Relaxed structures: P63/mmc Ti2AlC(0001) on C2/m As2Te3(100)

10 cells of Ti2AlC(0001) on 2 of As2Te3(100), with [5-4-10] along [010]; the film is strained by +2.9% and −2.9% in the plane and +0.1% along its normal. The learned potential PET-MAD placed the film on the substrate, for up to three pairs of terminations. DFT then relaxed up to 6 Å on each side of the interface, with the rest of the substrate held and the rest of the film rigid, and the same atoms of each slab alone.

The strained slab of P63/mmc Ti2AlC(0001) alone (20 Al, 20 C and 40 Ti atoms), relaxed in r2SCAN+rVV10:
80
Lattice="-8.0433 0 0 -4.0217 -10.0225 0 0 0 25.6" pbc="T T F"
Ti -10.541 -9.158 7.123
Ti -7.725 -8.156 7.123
Ti -4.91 -7.154 7.123
Ti -10.138 -6.152 7.123
Ti -7.323 -5.149 7.123
Ti -4.508 -4.147 7.123
Ti -1.693 -3.145 7.123
Ti -6.921 -2.143 7.123
Ti -4.106 -1.141 7.123
Ti -1.291 -0.138 7.123
C -7.048 -9.82 8.243
C -4.233 -8.818 8.243
C -9.461 -7.816 8.243
C -6.646 -6.814 8.243
C -3.831 -5.811 8.243
C -9.059 -4.809 8.243
C -6.244 -3.807 8.243
C -3.429 -2.805 8.243
C -8.657 -1.802 8.243
C -5.842 -0.8 8.243
Ti -8.787 -9.481 9.415
Ti -5.972 -8.479 9.415
Ti -3.157 -7.477 9.415
Ti -8.385 -6.474 9.415
Ti -5.57 -5.472 9.415
Ti -2.755 -4.47 9.415
Ti -7.983 -3.468 9.415
Ti -5.168 -2.465 9.415
Ti -2.353 -1.463 9.415
Ti -7.581 -0.461 9.415
Al -10.519 -9.113 11.683
Al -7.704 -8.111 11.683
Al -4.889 -7.109 11.683
Al -10.117 -6.106 11.683
Al -7.302 -5.104 11.683
Al -4.487 -4.102 11.683
Al -1.672 -3.1 11.683
Al -6.9 -2.097 11.683
Al -4.085 -1.095 11.683
Al -1.269 -0.093 11.683
Ti -8.782 -9.464 13.934
Ti -5.967 -8.462 13.934
Ti -3.152 -7.46 13.934
Ti -8.38 -6.457 13.934
Ti -5.565 -5.455 13.934
Ti -2.75 -4.453 13.934
Ti -7.978 -3.451 13.934
Ti -5.163 -2.448 13.934
Ti -2.348 -1.446 13.934
Ti -7.576 -0.444 13.934
C -7.042 -9.805 15.081
C -4.227 -8.802 15.081
C -9.455 -7.8 15.081
C -6.64 -6.798 15.081
C -3.825 -5.796 15.081
C -9.053 -4.793 15.081
C -6.237 -3.791 15.081
C -3.422 -2.789 15.081
C -8.65 -1.787 15.081
C -5.835 -0.784 15.081
Ti -10.531 -9.143 16.241
Ti -7.716 -8.141 16.241
Ti -4.901 -7.139 16.241
Ti -10.129 -6.137 16.241
Ti -7.314 -5.135 16.241
Ti -4.499 -4.132 16.241
Ti -1.684 -3.13 16.241
Ti -6.912 -2.128 16.241
Ti -4.097 -1.125 16.241
Ti -1.282 -0.123 16.241
Al -8.793 -9.506 18.475
Al -5.977 -8.504 18.475
Al -3.162 -7.502 18.475
Al -8.39 -6.499 18.475
Al -5.575 -5.497 18.475
Al -2.76 -4.495 18.475
Al -7.988 -3.493 18.475
Al -5.173 -2.49 18.475
Al -2.358 -1.488 18.475
Al -7.586 -0.486 18.475
